Relaxed structures: I-43d Bi4Si3O12(110) on F-43m InP(110)

2 cells of Bi4Si3O12(110) on 6 of InP(110), with [001] along [1-1-1]; the film is strained by −0.4% and −0.4% in the plane and +0.4% along its normal. The learned potential PET-MAD placed the film on the substrate, for up to three pairs of terminations. DFT then relaxed up to 6 Å on each side of the interface, with the rest of the substrate held and the rest of the film rigid, and the same atoms of each slab alone.

The interface (40 Bi, 66 In, 120 O, 66 P and 30 Si atoms), relaxed in r2SCAN+rVV10:
322
Lattice="8.3241 5.886 0 -8.3241 11.772 0 0 0 56" pbc="T T F"
P -2.083 4.235 7.325
P 2.079 4.235 7.325
P -6.245 10.121 7.325
P -2.083 10.121 7.325
P 2.079 10.121 7.325
P -2.083 16.007 7.325
In -0.003 5.468 7.986
In 4.159 5.468 7.986
In -4.165 11.354 7.986
In -0.003 11.354 7.986
In 4.16 11.354 7.986
In -0.003 17.24 7.986
In 2.084 2.93 9.546
In -2.079 8.816 9.546
In 2.084 8.816 9.546
In 6.246 8.816 9.546
In -2.079 14.702 9.546
In 2.084 14.702 9.546
P 0.002 1.466 9.646
P -4.16 7.352 9.646
P 0.002 7.352 9.646
P 4.164 7.352 9.646
P -4.16 13.238 9.646
P 0.002 13.238 9.646
P -2.08 4.383 11.679
P 2.082 4.383 11.679
In 0.002 5.865 11.739
In 4.164 5.865 11.739
P -6.242 10.269 11.679
P -2.08 10.269 11.679
P 2.082 10.269 11.679
In -4.16 11.752 11.739
In 0.002 11.752 11.739
In 4.164 11.752 11.739
P -2.08 16.155 11.679
In 0.002 17.638 11.739
P 0 1.472 13.785
In -2.081 2.943 13.785
In 2.081 2.943 13.785
P -4.162 7.358 13.785
P 0 7.358 13.785
P 4.162 7.358 13.785
In -6.243 8.829 13.785
In -2.081 8.829 13.785
In 2.081 8.829 13.785
P -4.162 13.244 13.785
P 0 13.244 13.785
In -2.081 14.715 13.785
In 0 0 15.867
P -2.081 4.415 15.867
P 2.081 4.415 15.867
P 6.243 4.414 15.867
In -4.162 5.886 15.867
In 0 5.886 15.867
In 4.162 5.886 15.867
P -6.243 10.301 15.867
P -2.081 10.301 15.867
P 2.081 10.301 15.867
In -4.162 11.772 15.867
In 0 11.772 15.867
P 0 1.472 17.947
In -2.081 2.943 17.947
In 2.081 2.943 17.947
P -4.162 7.358 17.947
P 0 7.358 17.947
P 4.162 7.358 17.947
In -6.243 8.829 17.947
In -2.081 8.829 17.947
In 2.081 8.829 17.947
P -4.162 13.244 17.947
P 0 13.244 17.947
In -2.081 14.715 17.947
In 0 0 20.028
P -2.081 4.415 20.028
P 2.081 4.415 20.028
P 6.243 4.414 20.028
In -4.162 5.886 20.028
In 0 5.886 20.028
In 4.162 5.886 20.028
P -6.243 10.301 20.028
P -2.081 10.301 20.028
P 2.081 10.301 20.028
In -4.162 11.772 20.028
In 0 11.772 20.028
P 0 1.472 22.11
In -2.081 2.943 22.11
In 2.081 2.943 22.11
P -4.162 7.358 22.11
P 0 7.358 22.11
P 4.162 7.358 22.11
In -6.243 8.829 22.11
In -2.081 8.829 22.11
In 2.081 8.829 22.11
P -4.162 13.244 22.11
P 0 13.244 22.11
In -2.081 14.715 22.11
In -0.012 5.786 24.127
P 2.071 10.339 24.13
P -6.221 10.389 24.13
P 2.159 4.425 24.182
In -4.145 5.894 24.198
In 8.295 5.917 24.18
P -2.125 10.288 24.2
In -0.057 11.757 24.153
P -2.08 16.18 24.218
P -2.119 4.362 24.269
In 4.229 5.948 24.253
In -4.13 11.866 24.292
In 2.06 8.677 26.037
P -0.014 7.238 26.149
P -0.082 13.382 26.111
In 2.088 14.668 26.087
P -0.018 1.735 26.175
In 2.227 2.967 26.276
P -4.151 7.357 26.308
In -1.991 8.799 26.271
P 4.184 7.332 26.444
In -2.179 3.103 26.548
P -4.085 13.184 26.547
In -2.167 14.893 26.451
In -0.065 17.496 27.728
In 0.146 11.693 27.916
P 2.028 10.043 28.11
P -6.246 10.275 28.098
P 1.96 4.526 28.28
In 4.001 11.601 28.255
In -0.021 6.182 28.508
P -1.745 10.072 28.462
In -3.958 11.295 28.499
P 6.267 4.505 28.653
In 4.07 5.975 28.73
P -2.091 4.638 28.839
O 1.744 3.433 29.492
O 0.839 12.888 29.548
Bi 1.058 8.421 30.06
O 3.096 7.488 30.175
O 3.434 12.209 30.29
Bi 0.761 15.572 30.4
O -3.598 11.307 30.72
Si 1.918 12.674 30.745
O -6.265 11.348 30.832
Si 1.948 4 31.058
Bi -0.994 2.463 31.224
O 1.189 5.398 31.205
Bi -1.31 11.468 31.235
O 3.543 4.104 31.307
O 5.366 7.629 31.349
O 2.089 14.181 31.377
Bi -3.192 5.441 31.579
Si 3.833 8.046 31.571
O 6.281 4.643 31.704
O -2.115 7.346 31.712
Si -4.912 11.454 31.718
O 3.554 9.643 31.767
O 1.201 11.677 31.826
O 1.218 2.88 31.98
O -4.792 12.97 32.305
O -1.195 9.794 32.412
Bi -3.475 14.803 32.527
O -0.535 0.887 32.567
O 0.399 7.742 32.612
Si -1.168 8.171 32.719
O 0.375 16.099 32.654
Si 7.325 5.204 32.767
O -1.536 3.761 32.853
O 3.276 7.343 32.934
O -4.967 10.411 32.988
O -1.667 12.621 33.002
Bi 1.536 6.131 33.45
Bi 1.745 10.451 33.588
Bi 1.605 1.564 33.666
Bi 1.809 14.828 33.725
O 3.236 3.107 34.141
O 3.264 11.876 34.068
O 6.672 5.158 34.258
O -1.681 8.149 34.264
Si -0.998 3.94 34.421
Si -0.966 12.721 34.488
O -0.63 5.509 34.616
O 0.357 11.773 34.625
O 0.336 3.04 34.708
Bi 5.119 7.095 34.772
Bi -3.127 10.055 34.783
O -0.512 14.251 34.769
O 3.724 5.497 35.032
O -4.581 8.41 35.031
O 1.297 7.45 35.275
O -7.01 10.408 35.253
Si -4.57 6.816 35.408
O -2.14 3.431 35.467
Si 3.745 3.945 35.459
O -2.046 12.184 35.587
O -3.109 6.302 35.858
O -3.109 15.131 35.858
Bi -1.089 7.093 36.065
O 3.787 8.142 36.136
O 1.821 9.872 36.102
O -4.537 11.085 36.136
O -6.503 12.815 36.102
Bi -1.089 15.923 36.065
Si 2.178 8.301 36.333
Si -6.146 11.244 36.333
O 2.765 3.729 36.722
O 5.974 6.297 36.651
O -2.35 9.24 36.651
O 2.765 12.558 36.722
Bi 0.918 2.677 37.236
Bi 5.079 10.036 37.246
Bi 0.918 11.506 37.236
Bi -3.245 12.979 37.246
O -1.396 5.198 37.758
O 1.81 7.768 37.829
O -6.515 10.711 37.829
O -1.396 14.027 37.758
Si 6.34 6.831 38.148
Si -1.984 9.774 38.148
O -0.376 0.79 38.351
Bi 3.07 5.623 38.417
O 5.982 8.401 38.38
Bi -5.254 8.566 38.417
O -0.376 9.619 38.351
O -2.342 11.344 38.38
O 1.051 4.828 38.625
O 1.051 13.657 38.625
O 2.11 1.889 38.896
O 2.11 10.718 38.896
Si -0.425 5.362 39.057
Si -0.425 14.191 39.057
O 5.465 5.971 39.221
O -2.859 8.914 39.221
O -0.437 6.93 39.491
O -0.437 15.759 39.491
Bi 0.99 8.571 39.698
O 4.577 10.391 39.743
Bi -7.335 11.514 39.698
O -3.747 13.334 39.743
O 3.601 3.99 39.77
O -4.723 6.933 39.77
Si 3.214 2.421 39.971
Si 3.214 11.25 39.971
O 2.583 6.665 40.286
O -5.741 9.608 40.286
O -0.904 4.503 40.357
O -0.904 13.332 40.357
Bi 5.818 4.58 40.874
Bi -2.506 7.523 40.874
Bi 5.82 8.991 40.873
Bi -2.504 11.934 40.873
O 7.42 5.974 41.392
O -0.904 8.917 41.392
O 2.583 2.254 41.465
O 2.583 11.083 41.465
Si 3.214 6.835 41.779
Si -5.11 9.778 41.779
Bi 0.99 4.157 42.049
O 4.579 5.978 42.007
O 3.601 8.403 41.978
O -3.745 8.921 42.007
O -4.723 11.346 41.978
Bi 0.99 12.986 42.049
O -0.437 2.516 42.255
O -0.437 11.345 42.255
O -2.859 4.495 42.527
O -2.859 13.324 42.527
Si -0.426 0.964 42.681
Si -0.426 9.793 42.681
O 2.129 6.24 42.821
O -6.195 9.183 42.821
O 1.059 9.271 43.079
O -7.265 12.214 43.079
Bi 3.1 10.033 43.345
Bi -5.224 12.976 43.345
O -0.398 5.113 43.415
O -2.307 6.932 43.361
O -0.398 13.942 43.415
O -2.306 15.761 43.361
Si -1.987 5.354 43.608
Si -1.987 14.183 43.608
O 1.906 3.425 43.873
O 1.906 12.254 43.873
O 6.986 6.665 44.062
O -1.338 9.608 44.062
Bi 0.81 7.188 44.296
Bi 0.81 16.017 44.296
Bi 4.968 5.594 44.553
Bi -3.356 8.537 44.553
O 2.708 8.091 44.877
O -5.616 11.034 44.877
O -2.404 4.894 45.123
O -2.404 13.723 45.123
Si 1.929 3.851 45.446
Si 1.929 12.68 45.446
O 1.476 5.428 45.689
O 1.476 14.257 45.689
Bi -1.089 2.328 45.808
O 3.543 3.833 45.838
O -4.781 6.776 45.838
O 5.028 7.553 45.811
O -3.296 10.496 45.811
Bi -1.089 11.157 45.808
O 6.092 4.721 46.221
O -2.232 7.664 46.221
O 1.018 2.88 46.33
Si 3.593 8.207 46.264
Si -4.731 11.15 46.264
O 1.018 11.709 46.33
O 0.451 7.796 46.458
O 0.451 16.625 46.458
O 3.757 9.763 46.637
O -4.567 12.706 46.637
Bi -3.373 5.594 46.862
Bi -3.373 14.423 46.862
Si 7.322 5.218 47.2
Si -1.002 8.161 47.2
O 7.298 6.826 47.346
O -1.026 9.769 47.346
O 3.006 7.348 47.513
O -5.318 10.291 47.513
Bi 1.226 6.302 47.765
Bi 1.226 15.131 47.765
O -0.842 7.172 48.461
O -0.842 16.001 48.461

The strained slab of I-43d Bi4Si3O12(110) alone (40 Bi, 120 O and 30 Si atoms), relaxed in r2SCAN+rVV10:
190
Lattice="8.3241 5.886 0 -8.3241 11.772 0 0 0 32" pbc="T T F"
O 1.2 4.461 6.614
O 1.199 13.289 6.614
Bi 1.073 6.693 7.314
Bi 1.073 15.522 7.314
O 2.677 8 7.553
O -5.648 10.943 7.553
O 3.587 3.417 7.722
O 3.587 12.245 7.723
Si 2.077 3.972 7.871
Si 2.077 12.801 7.871
Bi -1.156 2.577 8.203
Bi -1.156 11.406 8.203
O 5.181 7.853 8.516
O -3.143 10.797 8.515
O 2.219 5.454 8.624
O 2.219 14.283 8.624
O 6.151 4.651 8.652
O -2.172 7.594 8.652
O 1.19 2.968 8.834
Si 3.657 8.284 8.819
Si -4.668 11.227 8.819
O 1.19 11.797 8.834
O 3.553 9.868 9.233
O -4.771 12.81 9.234
O -0.507 0.87 9.254
Bi -3.472 5.856 9.287
O -0.507 9.7 9.254
Bi -3.472 14.685 9.287
O 0.344 7.232 9.388
O 0.343 16.061 9.388
Si 7.305 5.214 9.603
Si -1.018 8.157 9.603
O -1.474 3.805 9.888
O -1.474 12.634 9.888
O 3.191 7.527 10.208
O -5.133 10.471 10.208
Bi 1.631 1.629 10.508
Bi 1.631 10.458 10.508
Bi 1.734 6.012 10.777
Bi 1.734 14.841 10.777
O 3.274 3.193 11.01
O 3.274 12.022 11.01
O 6.833 5.294 11.161
O -1.49 8.237 11.161
Si -0.943 3.979 11.43
Si -0.943 12.808 11.43
O 0.41 3.105 11.678
O -0.611 5.542 11.676
Bi 5.171 7.217 11.719
Bi -3.153 10.16 11.719
O 0.41 11.934 11.678
O -0.611 14.371 11.676
O 3.771 5.557 12.001
O -4.553 8.5 12.001
O 1.268 7.566 12.245
O -7.056 10.509 12.245
Si 3.772 3.981 12.386
Si -4.552 6.924 12.386
O -2.09 3.452 12.467
O -2.09 12.281 12.467
O -3.091 6.393 12.805
O -3.091 15.222 12.805
Bi -1.07 7.185 13.012
O 1.839 9.963 13.049
O -6.485 12.906 13.049
Bi -1.07 16.014 13.012
O 3.805 8.233 13.083
O -4.519 11.176 13.083
Si 2.197 8.392 13.28
Si -6.127 11.335 13.28
O 5.993 6.389 13.598
O -2.331 9.332 13.598
O 2.784 3.82 13.669
O 2.784 12.649 13.669
Bi 0.936 2.769 14.184
Bi 5.097 10.127 14.193
Bi 0.936 11.598 14.184
Bi -3.227 13.07 14.193
O -1.378 5.289 14.706
O -1.378 14.118 14.706
O 1.828 7.859 14.777
O -6.496 10.802 14.777
Si 6.359 6.922 15.095
Si -1.965 9.865 15.095
O -0.357 0.882 15.298
O 6.001 8.493 15.327
O -0.357 9.711 15.298
O -2.323 11.436 15.327
Bi 3.089 5.714 15.364
Bi -5.235 8.657 15.364
O 1.07 4.919 15.573
O 1.07 13.748 15.573
O 2.128 1.98 15.843
O 2.129 10.809 15.843
Si -0.406 5.454 16.005
Si -0.406 14.283 16.005
O 5.483 6.062 16.168
O -2.841 9.005 16.168
O -0.419 7.022 16.438
O -0.419 15.851 16.438
Bi 1.008 8.662 16.645
Bi -7.316 11.605 16.645
O 3.619 4.081 16.718
O -4.705 7.024 16.718
O 4.596 10.482 16.69
O -3.728 13.425 16.69
Si 3.232 2.512 16.918
Si 3.232 11.341 16.918
O 2.601 6.756 17.233
O -5.723 9.699 17.233
O -0.886 4.594 17.304
O -0.886 13.423 17.304
Bi 5.836 4.671 17.822
Bi -2.488 7.614 17.822
Bi 5.838 9.083 17.82
Bi -2.486 12.026 17.82
O 7.439 6.065 18.339
O -0.885 9.008 18.339
O 2.601 2.345 18.413
O 2.601 11.174 18.413
Si 3.232 6.926 18.727
Si -5.092 9.869 18.727
O 3.619 8.494 18.926
O -4.705 11.437 18.926
Bi 1.008 4.248 18.997
O 4.597 6.069 18.954
O -3.727 9.012 18.954
Bi 1.008 13.077 18.997
O -0.419 2.607 19.202
O -0.419 11.436 19.202
O -2.84 4.586 19.475
O -2.84 13.415 19.475
Si -0.407 1.056 19.628
Si -0.407 9.885 19.628
O 2.148 6.331 19.768
O -6.177 9.274 19.768
O 1.077 9.362 20.026
O -7.247 12.305 20.026
O -2.288 7.023 20.309
Bi 3.118 10.124 20.293
Bi -5.206 13.067 20.293
O -2.288 15.852 20.309
O -0.38 5.205 20.362
O -0.38 14.034 20.362
Si -1.969 5.445 20.555
Si -1.969 14.274 20.555
O 1.925 3.516 20.821
O 1.925 12.345 20.821
O 7.004 6.756 21.009
O -1.32 9.699 21.009
Bi 0.829 7.28 21.243
Bi 0.828 16.109 21.243
Bi 4.986 5.686 21.501
Bi -3.338 8.629 21.501
O 2.726 8.182 21.825
O -5.598 11.125 21.825
O -2.386 4.986 22.07
O -2.386 13.815 22.07
Si 1.948 3.942 22.393
Si 1.948 12.771 22.393
O 1.494 5.519 22.636
O 1.494 14.348 22.636
Bi -1.071 2.42 22.755
O 3.561 3.925 22.785
O -4.763 6.868 22.785
O 5.047 7.644 22.759
O -3.277 10.587 22.759
Bi -1.071 11.249 22.755
O 6.111 4.812 23.168
O -2.213 7.755 23.168
Si 3.612 8.299 23.211
Si -4.712 11.242 23.211
O 1.037 2.971 23.277
O 1.037 11.8 23.277
O 0.469 7.887 23.405
O 0.469 16.716 23.405
O 3.776 9.855 23.585
O -4.548 12.798 23.585
Bi -3.354 5.685 23.809
Bi -3.354 14.515 23.809
Si 7.341 5.309 24.147
Si -0.983 8.252 24.147
O 7.316 6.918 24.293
O -1.008 9.861 24.293
O 3.024 7.439 24.46
O -5.3 10.382 24.46
Bi 1.244 6.394 24.713
Bi 1.244 15.223 24.713
O -0.824 7.264 25.409
O -0.824 16.093 25.409
